Relaxed point defects in Na2In2SiSe6 (Cc)

Each is one defect in a periodic cell, named by the atoms that it adds and removes. Nearby atoms may have rearranged, and its site needn't be the most stable one. Unless it was free, the lattice is the bulk crystal's, which may come from another functional.

In in place of one Na atom (In13Na11Se36Si6, charge +2), loosely relaxed in r2SCAN+rVV10:
66
Lattice="12.6355 0 0.0711 -4.1185 0 12.0559 6.3178 -12.0831 0.0355" pbc="T T T"
In 4.326 -7.596 0.138
In 10.532 -3.623 0.083
In 10.55 -11.458 0.18
Se 8.577 -1.993 0.707
Se 8.543 -9.922 0.762
Se 15.01 -5.977 0.871
Se 4.527 -1.609 1.406
Se 10.873 -5.754 1.51
Se 4.655 -9.729 1.59
Na 14.631 -10.675 1.845
Na 1.895 -2.59 1.901
Na 8.212 -6.487 2.083
Si 8.79 -10.226 3.003
Si 2.537 -6.273 3.041
Si 8.783 -2.213 2.959
Se 11.015 -10.169 3.477
Se 10.998 -2.155 3.493
Se 7.553 -12.048 3.567
Se 4.742 -6.158 3.601
Se 7.56 -4.004 3.62
Se 14.121 -8.193 3.732
In 11.65 -4.692 3.734
In 5.323 -0.63 3.67
In 5.412 -8.668 3.815
Se 7.921 -0.359 4.006
Se 1.613 -4.461 4.095
Se 7.984 -8.429 4.173
Se 4.376 -1.637 5.848
Na 10.489 -8.593 5.914
Se 10.732 -5.765 5.879
Na 4.139 -4.512 5.945
Na 10.27 -0.648 5.897
In 2.08 -0.497 5.928
Se 4.495 -9.874 6.027
In 8.487 -4.501 6.019
In 14.789 -8.482 6.236
Se 6.524 -6.101 6.724
Se 0.096 -1.985 6.72
Se 12.838 -10.09 6.866
Se 8.62 -10.348 7.478
Se 2.538 -6.339 7.516
Se 8.659 -2.366 7.479
In 6.115 -9.862 8.123
Na 12.484 -5.546 8.13
Na 6.005 -1.737 8.205
Si 6.764 -5.922 8.943
Si 0.368 -1.765 8.942
Si 13.009 -9.852 9.116
Se 8.942 -5.97 9.545
Se 2.569 -1.829 9.482
Se 2.577 -9.97 9.607
Se 5.482 -11.985 9.675
In 3.196 -7.434 9.744
In 9.486 -3.394 9.681
In 9.536 -11.395 9.767
Se 11.889 -8.026 9.833
Se 5.423 -4.292 9.765
Se 5.874 -7.907 9.883
Se 12.104 -11.69 10.142
Se -0.542 -3.512 10.08
Se 8.621 -10.177 11.813
Se 8.597 -2.281 11.814
Se 2.412 -6.261 11.864
Na 2.021 -3.422 11.936
Na 8.503 -7.359 12.049
Na 2.041 -11.533 12.053

In in place of one Na atom (In13Na11Se36Si6, charge +1, atomic moments summing to 0.6 μB), relaxed in r2SCAN+rVV10:
66
Lattice="12.6355 0 0.0711 -4.1185 0 12.0559 6.3178 -12.0831 0.0355" pbc="T T T"
In 4.288 -7.554 0.062
In 10.532 -3.592 0.078
In 10.574 -11.519 0.162
Se 8.573 -1.987 0.744
Se 8.576 -9.96 0.778
Se 14.997 -5.918 0.835
Se 4.562 -1.634 1.448
Se 4.599 -9.711 1.466
Se 10.863 -5.733 1.498
Na 14.6 -10.647 1.906
Na 1.924 -2.59 1.882
Na 8.202 -6.508 2.051
Si 8.787 -10.256 3.019
Si 2.499 -6.241 3.006
Si 8.778 -2.221 2.994
Se 11.003 -10.197 3.535
Se 10.987 -2.16 3.53
Se 4.7 -6.17 3.578
Se 7.56 -4.021 3.648
Se 1.271 -0.008 3.569
In 5.344 -8.701 3.715
Se 13.957 -8.095 3.657
In 11.648 -4.694 3.732
In 5.332 -0.652 3.714
Se 7.926 -0.367 4.047
Se 7.927 -8.451 4.139
Se 1.606 -4.42 4.075
Se 4.373 -9.865 5.838
Se 4.384 -1.727 5.846
Na 10.456 -8.603 5.929
Se 10.717 -5.785 5.863
Na 10.307 -0.635 5.939
Na 4.129 -4.579 5.955
In 2.134 -0.484 5.991
In 14.751 -8.51 6.124
In 8.466 -4.531 6.057
Se 6.519 -6.136 6.782
Se 0.134 -1.973 6.759
Se 12.814 -10.106 6.855
Se 8.776 -10.389 7.509
Se 2.499 -6.379 7.469
Se 8.694 -2.38 7.49
In 6.124 -9.771 8.082
Na 12.471 -5.579 8.104
Na 6.046 -1.666 8.163
Si 6.743 -5.894 9.013
Si 0.386 -1.775 8.994
Si 13.025 -9.855 9.099
Se 2.591 -1.848 9.533
Se 2.597 -9.948 9.569
Se 8.938 -5.936 9.572
In 3.232 -7.411 9.711
Se 5.464 -4.167 9.731
In 9.524 -3.377 9.711
Se 5.502 -12.042 9.755
In 9.59 -11.411 9.787
Se 11.856 -8.036 9.774
Se 5.867 -7.775 10.071
Se -0.507 -3.582 10.064
Se 12.163 -11.692 10.166
Se 8.642 -10.201 11.835
Se 2.389 -6.247 11.828
Se 8.611 -2.261 11.834
Na 2.079 -11.508 12.007
Na 2.024 -3.424 11.953
Na 8.501 -7.368 12.06

In in place of one Si atom (In13Na12Se36Si5, charge -1), relaxed in r2SCAN+rVV10:
66
Lattice="12.6355 0 0.0711 -4.1185 0 12.0559 6.3178 -12.0831 0.0355" pbc="T T T"
In 4.219 -7.599 0.07
In 10.557 -3.523 0.105
Se 8.633 -9.879 0.511
Se 14.885 -6.007 0.805
Se 8.564 -1.979 0.802
Se 10.878 -5.724 1.45
Se 4.505 -1.584 1.443
Se 17.167 -9.721 1.595
Na 8.233 -6.635 1.928
Na 1.84 -2.347 2.03
Na 14.453 -10.522 2.141
In 8.769 -10.222 3.029
Si 2.452 -6.201 2.985
Si 8.784 -2.282 3.039
Se 11.29 -10.167 3.501
Se 4.647 -6.132 3.507
Se 10.996 -2.244 3.535
Se 7.622 -4.124 3.645
Se 13.882 -8.002 3.712
In 11.632 -4.774 3.729
In 5.358 -0.606 3.691
Se 1.011 -0.105 3.744
In 5.324 -8.666 3.772
Se 1.569 -4.37 4.027
Se 7.96 -0.471 4.149
Se 7.808 -8.171 4.258
Se 4.311 -9.851 5.827
Se 4.409 -1.818 5.763
Na 10.35 -8.716 5.862
Se 10.719 -5.882 5.861
Na 4.068 -4.626 5.918
Na 10.62 -0.645 5.926
In 2.129 -0.612 6.009
In 14.739 -8.529 6.144
In 8.508 -4.542 6.087
Se 12.747 -10.076 6.841
Se 6.487 -6.023 6.831
Se 0.255 -2.267 6.822
Se 8.792 -10.53 7.455
Se 2.465 -6.381 7.487
Se 8.873 -2.368 7.478
Na 6.181 -9.556 7.974
Na 6.205 -1.543 7.964
Na 12.457 -5.538 8.088
Si 0.417 -1.873 9.043
Si 13.004 -9.865 9.077
Si 6.704 -5.784 9.065
Se 2.584 -9.944 9.499
Se 8.914 -5.878 9.6
Se 2.619 -1.943 9.605
Se -0.745 -0.02 9.607
In 9.588 -11.488 9.712
In 3.239 -7.416 9.73
Se 5.539 -3.963 9.726
Se 11.827 -8.057 9.765
In 9.57 -3.34 9.771
Se 12.184 -11.733 10.116
Se 5.844 -7.638 10.096
Se -0.49 -3.662 10.156
Se 8.728 -10.31 11.819
Se 2.304 -6.257 11.826
Se 8.638 -2.183 11.871
Na 2.114 -11.396 11.984
Na 8.376 -7.499 11.979
In 6.442 -11.508 12.086
Na 2.007 -3.419 12.056

One Na vacancy (In24Na23Se72Si12, charge -1), relaxed in r2SCAN+rVV10:
131
Lattice="0 -16.1108 0 -10.4363 -4.0277 12.0203 -8.517 -8.0554 -12.1269" pbc="T T T"
Se -10.162 -18.29 -8.613
Se -10.181 -10.19 -8.616
In -9.521 -20.847 -8.519
Se -7.253 -16.092 -8.502
In -9.502 -12.723 -8.485
Se -7.275 -8.034 -8.448
Se -6.931 -20.506 -8.074
Se -6.909 -12.4 -8.146
Se -10.435 -21.946 -6.367
Se -10.431 -13.882 -6.383
Na -10.718 -16.714 -6.242
Na -4.404 -12.692 -6.176
Na -10.727 -8.662 -6.212
Na -4.407 -4.62 -6.195
In -12.652 -20.637 -6.131
In -6.347 -16.578 -6.074
In -12.653 -12.573 -6.109
In -6.341 -8.532 -6.056
Se -8.309 -18.159 -5.365
Se -8.307 -10.12 -5.343
Se -12.351 -18.478 -4.714
Se -6.063 -14.425 -4.659
Se -12.346 -10.428 -4.682
Se -6.019 -6.382 -4.635
Na -15.006 -25.703 -4.161
Na -8.676 -21.668 -4.151
Na -15.004 -17.643 -4.175
Na -8.706 -13.613 -4.123
Si -14.444 -21.94 -3.15
Si -8.123 -17.903 -3.116
Si -14.436 -13.887 -3.147
Si -8.128 -9.859 -3.099
Se -12.236 -22.009 -2.593
Se -5.925 -17.965 -2.56
Se -12.225 -13.964 -2.598
Se -15.634 -20.116 -2.515
In -11.582 -19.471 -2.457
Se -9.334 -16.098 -2.469
Se -15.629 -12.072 -2.526
Se -5.924 -9.926 -2.536
Se -9.321 -8.034 -2.471
In -5.243 -15.42 -2.415
Se -2.977 -12.068 -2.419
In -11.597 -11.424 -2.416
In -5.252 -7.389 -2.387
Se -3.021 -3.999 -2.435
Se -15.301 -23.771 -2.084
Se -8.99 -19.747 -2.063
Se -15.319 -15.717 -2.09
Se -2.693 -15.722 -1.958
Se -8.997 -11.691 -2.029
Se -2.659 -7.657 -2.014
Se -12.509 -18.33 -0.345
Se -6.193 -14.307 -0.29
Se -12.547 -10.298 -0.316
Se -6.195 -6.252 -0.282
Na -12.79 -23.568 -0.192
Na -6.466 -19.529 -0.164
Na -12.817 -15.497 -0.185
In -14.722 -19.656 -0.089
In -14.798 -11.587 -0.061
Na -6.449 -11.484 -0.137
Na -0.156 -7.433 -0.125
In -8.407 -15.618 -0.047
In -2.036 -11.662 0.017
In -8.41 -7.571 -0.044
In -2.03 -3.435 -0.04
Se -16.78 -26.183 0.644
Se -16.681 -18.075 0.618
Se -10.374 -22.105 0.67
Se -4.076 -18.074 0.711
Se -10.392 -14.066 0.674
Se -4.01 -10.054 0.695
Se -14.405 -21.795 1.347
Se -14.469 -13.76 1.341
Se -1.572 -13.828 1.333
Se -8.091 -17.768 1.377
Se -8.096 -9.723 1.372
Se -1.753 -5.615 1.367
Na -17.075 -22.643 1.826
Na -4.249 -14.656 1.806
Na -17.228 -14.407 1.759
Na -10.745 -18.58 1.884
Na -10.756 -10.544 1.885
Na -4.399 -6.498 1.917
Si -16.495 -18.302 2.868
Si -10.192 -14.309 2.925
Si -16.509 -10.26 2.873
Si -3.841 -10.304 2.936
Si -10.181 -6.25 2.918
Si -3.868 -2.214 2.952
Se -14.288 -18.242 3.428
Se -14.295 -10.218 3.433
Se -7.982 -14.217 3.461
Se -7.972 -6.182 3.467
In -13.641 -20.783 3.598
In -7.319 -16.75 3.626
Se -11.377 -16.127 3.576
In -13.668 -12.759 3.582
Se -5.016 -12.145 3.553
In -7.313 -8.722 3.621
Se -11.377 -8.066 3.557
Se -5.061 -4.034 3.6
Se -11.041 -20.513 3.968
Se -4.725 -16.472 4.001
Se -11.068 -12.472 3.973
Se -4.718 -8.46 3.989
Se -14.557 -21.914 5.718
Se -8.24 -17.901 5.732
Se -14.564 -13.883 5.718
Se -8.246 -9.871 5.722
Na -8.534 -12.701 5.871
Na -8.512 -4.618 5.872
In -10.471 -16.609 6.011
In -10.458 -8.54 5.988
Se -6.11 -14.141 6.728
Se -12.424 -10.112 6.702
Se -6.096 -6.102 6.728
Se -12.418 -18.185 6.751
Se -10.137 -14.458 7.411
Se -10.128 -6.39 7.383
Na -12.788 -13.63 7.931
Na -12.762 -21.638 7.952
Si -12.216 -17.932 9.013
Si -12.246 -9.831 8.951
Se -10.041 -9.873 9.514
Se -10.04 -18.011 9.629
In -9.399 -15.497 9.665
In -9.405 -7.323 9.696
Se -10.404 -5.97 11.615
Se -10.314 -14.275 11.736
